Relaxed point defects in In3CuTe2Sb2 (C2)

Each is one defect in a periodic cell, named by the atoms that it adds and removes. Nearby atoms may have rearranged, and its site needn't be the most stable one. Unless it was free, the lattice is the bulk crystal's, which may come from another functional.

Cu in place of one Sb atom (Cu7In18Sb11Te12, charge -3, atomic moments summing to 0.6 μB), loosely relaxed in r2SCAN+rVV10:
48
Lattice="-4.2935 9.5618 -5.7147 4.2935 9.5618 5.7147 5.665 0 -11.3837" pbc="T T T"
In 2.543 12.743 -14.2
In 2.786 6.413 -12.942
Te 0.513 7.951 -12.125
Cu 5.661 15.777 -11.386
Cu 5.586 9.647 -11.331
Cu 5.744 3.664 -11.031
Te 3.55 11.177 -10.889
Te 3.523 4.856 -10.629
Cu 6.128 1.454 -10.162
In 1.427 9.556 -9.913
Sb 6.403 8.177 -9.411
Sb -0.782 11.263 -9.449
Sb 6.429 14.346 -9.408
In 4.47 0.259 -8.752
In 4.22 12.802 -8.63
In 4.296 6.57 -8.421
In -2.787 9.653 -8.306
Sb 2.145 8.137 -7.6
Sb 2.168 14.446 -7.582
In 0.08 6.251 -7.218
In 0.065 12.652 -7.165
In 7.307 9.423 -7.052
Te 4.891 4.553 -6.483
Te 4.972 11.053 -6.408
Te -2.218 7.666 -6.318
Cu 2.816 3.198 -5.699
Cu 2.92 9.647 -5.716
Cu 2.835 15.994 -5.669
Te 0.848 10.99 -4.983
Te 0.804 4.643 -4.935
Te 7.888 7.633 -4.904
In 5.557 6.162 -4.203
In -1.759 9.708 -4.114
In 5.64 12.644 -4.082
Sb 3.533 8.084 -3.801
Sb 3.513 14.43 -3.782
In 1.357 6.586 -2.883
In 1.386 12.85 -2.849
Sb -0.728 8.166 -1.924
Sb 6.496 11.175 -1.875
Sb -0.832 14.287 -1.915
In 4.281 9.527 -1.507
Sb -0.451 1.644 -1.246
Te 2.116 4.828 -0.684
Te 1.999 11.067 -0.655
Te 5.145 7.967 0.8
In 2.898 6.401 1.633
In 2.926 12.469 1.873

Cu in place of one In atom (Cu7In17Sb12Te12, charge -2), relaxed in r2SCAN+rVV10:
48
Lattice="-4.2935 9.5618 -5.7147 4.2935 9.5618 5.7147 5.665 0 -11.3837" pbc="T T T"
Sb 1.768 11.113 -15.121
In 2.828 12.626 -13.049
In 2.793 6.366 -12.88
Te 0.525 7.98 -12.256
Cu 5.66 9.621 -11.371
Cu 5.591 16.013 -11.356
Cu 5.709 3.193 -11.298
Te 3.635 4.672 -10.693
Te 3.61 11.064 -10.701
In 1.309 9.445 -9.947
Sb 6.353 8.108 -9.45
Sb -0.789 11.275 -9.531
Sb 6.347 14.483 -9.464
In 4.247 6.488 -8.536
In 4.249 12.868 -8.536
Cu 4.249 19.113 -8.537
Sb 2.147 8.113 -7.617
Sb 2.153 14.484 -7.607
In 0.027 6.314 -7.235
In 0.043 12.673 -7.249
In 7.19 9.446 -7.125
Te 4.867 4.674 -6.379
Te -2.277 7.851 -6.389
Te 4.889 11.066 -6.371
Cu 2.794 3.195 -5.774
Cu 2.843 9.623 -5.692
Cu 2.906 16.016 -5.715
Te 0.806 4.67 -4.996
Te 0.788 11.052 -4.986
Te 7.975 7.979 -4.819
In 5.706 6.367 -4.192
In -1.605 9.587 -4.135
In 5.673 12.625 -4.022
Sb 3.534 8.106 -3.772
Sb 3.543 14.455 -3.806
In 1.416 0.107 -2.845
In 1.416 6.528 -2.843
In 1.416 12.897 -2.843
Sb -0.699 8.108 -1.911
Sb 6.733 11.113 -1.949
Sb -0.709 14.455 -1.883
In 4.441 9.589 -1.551
Te 2.03 4.669 -0.694
Te 2.046 11.051 -0.702
Te 5.109 7.851 0.701
In 2.806 6.31 1.546
In 2.793 12.674 1.56
Sb 3.623 11.276 3.843

Cu in place of one In atom (Cu7In17Sb12Te12, charge -1, atomic moments summing to 0.7 μB), relaxed in r2SCAN+rVV10:
48
Lattice="-4.2935 9.5618 -5.7147 4.2935 9.5618 5.7147 5.665 0 -11.3837" pbc="T T T"
Sb 1.743 11.155 -15.11
In 2.834 12.637 -13.023
In 2.804 6.354 -12.899
Te 0.537 7.979 -12.257
Cu 5.587 16.015 -11.355
Cu 5.664 3.206 -11.31
Te 3.615 4.694 -10.693
Te 3.628 11.056 -10.71
In 1.318 9.447 -9.947
Sb 6.354 8.119 -9.455
Sb -0.779 11.272 -9.525
Sb 6.339 14.476 -9.473
In 4.249 6.503 -8.536
In 4.249 12.856 -8.537
Cu 4.251 19.097 -8.535
Sb 2.145 8.121 -7.615
Sb 2.159 14.475 -7.599
In 0.029 6.319 -7.237
In 0.038 12.671 -7.243
In 7.181 9.447 -7.125
Te 4.886 4.697 -6.378
Te -2.289 7.854 -6.387
Te 4.87 11.056 -6.363
Cu 2.838 3.209 -5.76
Cu 2.809 9.637 -5.684
Cu 2.909 16.016 -5.718
Te 0.813 4.653 -5.016
Te 0.733 11.043 -4.97
Te 7.963 7.98 -4.814
In 5.697 6.355 -4.171
In -1.649 9.547 -4.111
In 5.664 12.636 -4.048
Sb 3.524 8.099 -3.787
Sb 3.533 14.462 -3.803
In 1.417 0.114 -2.844
In 1.417 6.495 -2.844
In 1.418 12.881 -2.843
Sb 6.759 11.156 -1.96
Sb -0.688 8.1 -1.898
Sb -0.701 14.461 -1.887
In 4.485 9.548 -1.577
Te 2.021 4.653 -0.672
Te 2.104 11.043 -0.716
Cu 0.028 9.638 0
Te 5.121 7.855 0.7
In 2.804 6.319 1.548
In 2.795 12.673 1.556
Sb 3.613 11.272 3.837

In in place of one Te atom (Cu6In19Sb12Te11, charge -1), relaxed in r2SCAN+rVV10:
48
Lattice="-4.2935 9.5618 -5.7147 4.2935 9.5618 5.7147 5.665 0 -11.3837" pbc="T T T"
Sb 2.18 11.236 -15.278
In 2.86 6.319 -12.973
In 2.718 12.575 -12.871
Te 0.596 7.923 -12.112
Cu 5.6 16.033 -11.454
Te 3.627 4.716 -10.756
Te 3.774 11.012 -10.67
In 1.417 9.568 -9.903
Sb -0.68 11.414 -9.527
Sb 6.282 14.517 -9.531
Sb 6.228 7.96 -9.43
In 4.348 0.116 -8.644
In 4.205 12.905 -8.534
In 4.166 6.254 -8.32
Sb 2.181 8.155 -7.626
Sb 2.199 14.573 -7.513
In 0.067 6.366 -7.303
In 7.197 9.419 -7.26
In 0.112 12.76 -7.178
Te -2.292 7.852 -6.515
Te 4.927 11.052 -6.431
In 4.775 4.376 -6.338
Cu 2.881 9.642 -5.692
Cu 2.467 3.166 -5.609
Cu 2.873 16.077 -5.596
Te 7.823 7.81 -4.972
Te 0.834 11.051 -4.996
Te 0.692 4.807 -4.949
In -1.436 9.417 -4.258
In 5.488 6.062 -4.218
In 5.666 12.716 -4.229
Sb 3.603 8.131 -3.785
Sb 3.508 14.434 -3.779
In 1.46 0.225 -2.883
In 1.489 6.597 -2.796
In 1.39 12.868 -2.803
Sb 6.567 11.34 -1.962
Sb -0.677 8.109 -1.907
Sb -0.758 14.388 -1.871
In 4.431 9.526 -1.517
Te 2.051 4.689 -0.706
Te 2.118 11.031 -0.678
Cu 0.008 3.255 0.005
Cu 0.113 9.552 0.024
Te 5.088 7.903 0.758
In 2.761 6.284 1.598
In 2.721 12.706 1.572
Sb 3.61 11.3 3.813

In in place of one Te atom (Cu6In19Sb12Te11, charge -3), relaxed in r2SCAN+rVV10:
48
Lattice="-4.2935 9.5618 -5.7147 4.2935 9.5618 5.7147 5.665 0 -11.3837" pbc="T T T"
Sb 2.214 11.348 -15.184
In 2.85 6.275 -12.953
In 2.673 12.85 -12.8
Te 0.608 7.946 -12.144
Cu 5.667 3.25 -11.366
Cu 5.63 16.02 -11.411
Te 3.658 4.743 -10.695
Te 3.707 11.052 -10.686
In 1.365 9.569 -9.878
Sb 6.356 8.104 -9.498
Sb -0.828 11.303 -9.507
Sb 6.21 14.45 -9.482
In 4.352 0.255 -8.595
In -2.837 9.647 -8.481
In 4.134 12.856 -8.474
In 4.461 6.349 -8.286
Sb 2.273 8.122 -7.68
Sb 2.118 14.584 -7.606
In 0.175 6.328 -7.27
In 0.053 12.743 -7.255
In 7.215 9.461 -7.212
In 4.533 4.353 -6.366
Te -2.193 7.767 -6.378
Te 4.895 11.024 -6.366
Cu 2.825 9.577 -5.682
Cu 2.896 16.044 -5.687
Cu 2.462 3.173 -5.596
Te 0.841 11.09 -5.013
Te 0.589 4.703 -4.923
Te 7.938 7.916 -4.914
In 5.637 6.046 -4.459
In -1.448 9.48 -4.201
In 5.714 12.695 -4.173
Sb 3.553 7.96 -3.869
Sb 3.595 14.49 -3.817
In 1.463 12.943 -2.864
In 1.425 6.524 -2.836
Sb -0.692 8.087 -1.894
Sb 6.426 11.246 -1.879
Sb -0.677 14.433 -1.893
In 4.345 9.391 -1.644
Te 2.096 11.052 -0.77
Te 2.039 4.707 -0.68
Cu 0.075 9.634 -0.034
Te 5.129 7.891 0.718
In 2.836 6.341 1.588
In 2.645 12.638 1.572
Sb 3.631 11.293 3.819

In in place of one Te atom (Cu6In19Sb12Te11, charge -2, atomic moments summing to 0.5 μB), relaxed in r2SCAN+rVV10:
48
Lattice="-4.2935 9.5618 -5.7147 4.2935 9.5618 5.7147 5.665 0 -11.3837" pbc="T T T"
Sb 2.195 11.292 -15.243
In 2.853 6.306 -12.965
In 2.699 12.695 -12.842
Te 0.595 7.932 -12.123
Cu 5.619 16.015 -11.431
Te 3.639 4.73 -10.735
Te 3.757 11.024 -10.681
In 1.398 9.576 -9.895
Sb -0.75 11.361 -9.518
Sb 6.252 14.482 -9.503
Sb 6.285 8.011 -9.448
In 4.353 0.186 -8.619
In 4.168 12.883 -8.508
In 4.29 6.289 -8.305
Sb 2.214 8.135 -7.66
Sb 2.159 14.583 -7.552
In 0.105 6.352 -7.285
In 7.202 9.441 -7.238
In 0.084 12.753 -7.218
Te -2.253 7.815 -6.451
Te 4.901 11.035 -6.401
In 4.678 4.371 -6.333
Cu 2.844 9.608 -5.696
Cu 2.498 3.189 -5.61
Cu 2.877 16.061 -5.626
Te 0.831 11.07 -5.007
Te 0.654 4.759 -4.941
Te 7.885 7.861 -4.945
In 5.557 6.074 -4.32
In -1.442 9.448 -4.232
In 5.69 12.703 -4.205
Sb 3.571 8.063 -3.82
Sb 3.547 14.455 -3.792
In 1.461 0.165 -2.828
In 1.456 6.562 -2.817
In 1.424 12.894 -2.831
Sb -0.683 8.101 -1.902
Sb 6.504 11.302 -1.92
Sb -0.717 14.404 -1.882
In 4.397 9.469 -1.575
Te 2.043 4.697 -0.697
Te 2.106 11.034 -0.717
Cu -0.003 3.253 -0.002
Cu 0.111 9.567 0.012
Te 5.101 7.899 0.742
In 2.798 6.306 1.594
In 2.695 12.679 1.562
Sb 3.615 11.296 3.806

In in place of one Cu atom (Cu5In19Sb12Te12, charge +2), relaxed in r2SCAN+rVV10:
48
Lattice="-4.2935 9.5618 -5.7147 4.2935 9.5618 5.7147 5.665 0 -11.3837" pbc="T T T"
Sb 2.124 11.105 -14.953
In 2.858 6.347 -13.005
In 2.9 12.763 -12.827
Te 0.577 7.845 -12.104
Te 3.625 11.052 -10.667
Te 3.478 4.765 -10.642
In 1.352 9.466 -9.868
Sb 6.328 8.106 -9.528
Sb -0.748 11.284 -9.546
Sb 6.31 14.486 -9.516
In -2.759 9.628 -8.598
In 4.275 6.552 -8.472
In 4.251 12.877 -8.539
Sb 2.14 8.098 -7.571
Sb 2.18 14.465 -7.574
In 0.052 6.275 -7.261
In 0.129 12.611 -7.267
In 7.057 9.415 -7.173
Te 4.859 4.677 -6.385
Te -2.24 7.85 -6.424
Te 4.855 11.049 -6.403
Cu 2.835 3.266 -5.693
Cu 2.836 9.629 -5.692
Cu 2.834 16.008 -5.693
Te 0.809 4.676 -5.001
Te 7.91 7.85 -4.96
Te 0.815 11.049 -4.984
In -1.388 9.418 -4.214
In 5.617 6.275 -4.125
In 5.538 12.61 -4.118
Sb 3.529 8.097 -3.814
Sb 3.488 14.465 -3.811
In 1.391 6.553 -2.914
In 8.43 9.631 -2.788
In 1.416 12.877 -2.846
Sb -0.662 8.108 -1.858
Sb -0.641 14.491 -1.871
Sb 6.416 11.284 -1.84
In 4.317 9.466 -1.517
Te 2.186 4.763 -0.746
Te 2.043 11.051 -0.719
In -0.001 3.118 -0.002
Cu 0.002 9.686 0
Cu 0.002 16.054 0.001
Te 5.091 7.843 0.718
In 2.77 12.76 1.442
In 2.808 6.345 1.616
Sb 3.547 11.101 3.566

In in place of one Cu atom (Cu5In19Sb12Te12, charge +1, atomic moments summing to 0.6 μB), relaxed in r2SCAN+rVV10:
48
Lattice="-4.2935 9.5618 -5.7147 4.2935 9.5618 5.7147 5.665 0 -11.3837" pbc="T T T"
Sb 2.093 11.125 -15.076
In 2.841 6.313 -12.976
In 2.834 12.669 -12.875
Te 0.566 7.854 -12.123
Te 3.633 11.024 -10.675
Te 3.186 4.822 -10.547
In 1.344 9.449 -9.875
Sb -0.733 11.291 -9.555
Sb 6.414 14.478 -9.555
Sb 6.308 8.038 -9.532
In -2.778 9.674 -8.588
In 4.359 12.878 -8.594
In 4.198 6.55 -8.476
Sb 2.301 14.456 -7.607
Sb 2.097 8.117 -7.539
In 0.024 6.262 -7.253
In 0.284 12.575 -7.307
In 7.083 9.392 -7.215
Te 4.855 4.678 -6.4
Te -2.247 7.855 -6.434
Te 4.87 11.044 -6.436
Cu 2.834 3.288 -5.692
Cu 2.835 9.668 -5.692
Cu 2.836 16.003 -5.692
Te 0.814 4.679 -4.986
Te 7.914 7.857 -4.955
Te 0.798 11.042 -4.951
In -1.417 9.391 -4.176
In 5.646 6.263 -4.134
In 5.383 12.575 -4.079
Sb 3.574 8.117 -3.846
Sb 3.366 14.455 -3.777
In 1.472 6.553 -2.911
In 8.444 9.673 -2.797
In 1.309 12.877 -2.793
Sb -0.641 8.038 -1.86
Sb 6.401 11.292 -1.83
Sb -0.744 14.476 -1.828
In 4.322 9.45 -1.51
Te 2.484 4.824 -0.839
Te 2.033 11.024 -0.71
In 0.004 3.457 0
Cu 0 9.625 -0.004
Cu 0.002 16.055 0.001
Te 5.104 7.854 0.739
In 2.835 12.672 1.488
In 2.829 6.312 1.594
Sb 3.574 11.127 3.691

Te in place of one Sb atom (Cu12In36Sb23Te25, charge +1), relaxed in r2SCAN+rVV10:
96
Lattice="1.461 -9.5618 11.4065 1.461 9.5618 11.4065 -14.2519 -6.3745 -0.0456" pbc="T T T"
In -4.331 -3.273 1.533
Sb -6.435 -1.463 1.866
Te -13.547 -4.722 1.958
In -8.505 -3.075 2.832
In -1.535 0.046 2.881
Sb -10.642 -7.856 3.81
Sb -3.501 -4.659 3.806
In -12.717 -3.167 4.233
In -5.628 -0.085 4.153
Te -7.91 -4.894 4.98
Te -0.769 -1.71 5.001
Cu -9.949 -6.308 5.686
Cu -2.82 -3.115 5.694
Te -12.005 -4.909 6.363
Te -4.866 -1.706 6.389
In -7.161 -9.634 7.206
In -0.041 -6.436 7.246
In -7.166 -3.255 7.218
In -0.057 -0.078 7.262
Sb -9.291 -7.861 7.578
Sb -2.164 -4.66 7.59
Sb -9.287 -1.463 7.561
Sb -2.163 1.715 7.602
In -11.389 -9.455 8.525
In -4.259 -6.256 8.532
In -11.367 -3.063 8.525
In -4.252 0.112 8.545
Sb -6.341 -11.027 9.481
Sb 0.783 -7.855 9.515
Sb -6.341 -4.656 9.483
Sb 0.785 -1.476 9.521
Sb -6.339 1.721 9.482
Sb 0.781 4.899 9.504
In -8.458 -6.442 9.834
In -8.449 -0.076 9.835
In -1.326 -3.275 9.86
In -1.338 3.109 9.872
Te -10.767 1.492 10.644
Te -10.758 -11.295 10.68
Te -3.626 -8.087 10.679
Te -10.747 -4.892 10.663
Te -3.613 -1.717 10.688
Te -3.625 4.676 10.689
Cu -5.667 -9.496 11.379
Cu -5.666 -3.117 11.375
Cu -12.782 0.053 11.354
Cu 1.46 0.076 11.401
Cu -5.666 3.257 11.381
Cu 1.468 -6.368 11.45
Te -7.7 -8.073 12.072
Te -0.559 -4.911 12.115
Te -7.707 -1.706 12.078
Te -0.578 1.484 12.109
Te -7.701 4.695 12.065
Te -0.562 7.853 12.084
In -10.003 -9.608 12.87
In -2.884 -6.433 12.9
In -9.996 -3.263 12.903
In -2.874 -0.072 12.92
In -9.883 3.023 12.872
Sb -12.116 -7.831 13.25
Sb -4.995 -4.649 13.274
Sb -12.119 -1.482 13.254
Sb -4.99 1.721 13.279
In -7.084 -6.247 14.225
In 0.04 -3.044 14.233
In -7.073 0.115 14.225
In 0.042 3.303 14.262
Sb -9.135 -11.006 15.132
Sb -2.069 -7.804 15.202
Sb -9.173 -4.656 15.172
Sb -2.052 -1.465 15.196
In -11.29 -6.442 15.523
In -4.165 -3.259 15.545
In -11.291 -0.112 15.527
In -4.16 3.109 15.552
Te -6.453 -8.083 16.368
Te 0.65 -4.885 16.393
Te -6.455 -1.702 16.375
Te 0.681 1.486 16.419
Cu -8.498 -9.495 17.064
Cu -1.375 -6.305 17.118
Cu -8.495 -3.119 17.063
Cu -1.369 0.071 17.089
Te -10.537 -8.079 17.759
Te -3.416 -4.889 17.791
Te -10.532 -1.713 17.777
Te -3.41 1.481 17.79
In -5.706 -6.451 18.616
In 1.426 -3.25 18.649
Sb -7.821 -4.658 18.953
Sb -0.705 -1.475 18.98
In -9.922 -6.237 19.891
In -2.793 -3.066 19.944
In -7.001 -3.249 21.211
In 0.119 -0.074 21.245

Sb in place of one Te atom (Cu12In36Sb25Te23, charge -1), relaxed in r2SCAN+rVV10:
96
Lattice="1.461 -9.5618 11.4065 1.461 9.5618 11.4065 -14.2519 -6.3745 -0.0456" pbc="T T T"
In -11.462 -6.45 1.493
In -4.32 -3.257 1.511
Sb -13.539 -4.648 1.872
Sb -6.453 -1.488 1.863
In -8.55 -3.066 2.822
In -1.394 0.147 2.834
Sb -10.629 -7.851 3.763
Sb -3.501 -4.661 3.785
In -5.625 -0.085 4.127
In -12.85 -3.183 4.162
Te -7.908 -4.901 4.967
Te -0.786 -1.697 4.992
Cu -9.951 -6.318 5.662
Cu -2.829 -3.122 5.684
Te -11.985 -4.892 6.34
Te -4.875 -1.708 6.382
In -7.155 -9.64 7.213
In -0.035 -6.457 7.239
In -7.171 -3.263 7.212
In -0.023 -0.054 7.231
Sb -9.272 -7.849 7.564
Sb -2.149 -4.654 7.585
Sb -9.295 -1.477 7.556
Sb -2.169 1.705 7.591
In -11.37 -9.44 8.522
In -4.239 -6.258 8.539
In -11.403 -3.071 8.506
In -4.244 0.106 8.548
Sb -6.33 -11.037 9.484
Sb 0.78 -7.84 9.521
Sb -6.335 -4.662 9.482
Sb 0.786 -1.465 9.505
Sb -6.345 1.71 9.478
Sb 0.782 4.941 9.479
In -8.452 -6.456 9.841
In -8.461 -0.087 9.829
In -1.305 3.123 9.841
In -1.321 -3.274 9.87
Te -10.751 -11.268 10.675
Te -3.615 -8.078 10.691
Te -10.74 -4.891 10.658
Te -3.62 -1.719 10.696
Te -10.74 1.477 10.657
Te -3.614 4.663 10.679
Cu -12.786 0.067 11.35
Cu -5.658 -9.498 11.38
Cu -12.785 -6.307 11.361
Cu 1.46 -6.312 11.427
Cu -5.662 -3.133 11.388
Cu -5.661 3.25 11.373
Te -7.694 -8.079 12.085
Te -0.569 -4.87 12.11
Te -7.701 -1.71 12.079
Te -0.576 1.486 12.095
Te -7.701 4.664 12.073
Te -0.567 7.865 12.101
In -10.001 -9.627 12.928
In -2.844 -6.436 12.925
In -10 -3.265 12.906
In -2.862 -0.08 12.935
Sb -12.137 -7.852 13.259
Sb -4.974 -4.657 13.292
Sb -12.112 -1.465 13.254
Sb -4.984 1.717 13.274
In -7.071 -6.249 14.234
In -7.073 0.117 14.232
In 0.056 3.3 14.255
In 0.116 -3.146 14.365
Sb -9.18 -11.057 15.179
Sb -2.053 -7.854 15.202
Sb -9.172 -4.661 15.177
Sb -1.999 -1.478 15.173
In -11.278 -6.476 15.529
In -4.123 -3.243 15.548
In -11.291 -0.077 15.528
In -4.155 3.103 15.553
Te -6.449 -8.086 16.378
Sb 0.588 -4.973 16.428
Te -6.442 -1.711 16.378
Te 0.676 1.467 16.405
Cu -8.499 -9.498 17.061
Cu -1.429 -6.329 17.117
Cu -8.492 -3.124 17.072
Cu -1.37 0.047 17.097
Te -10.533 -8.082 17.786
Te -3.442 -4.888 17.805
Te -10.531 -1.705 17.774
Te -3.402 1.479 17.796
In 1.406 -3.342 18.529
In -5.722 -6.444 18.619
Sb -7.838 -4.658 18.982
Sb -0.657 -1.485 18.992
In -9.932 -6.255 19.921
In -2.764 -3.056 19.935
In -6.996 -3.257 21.244
In 0.129 -0.085 21.25
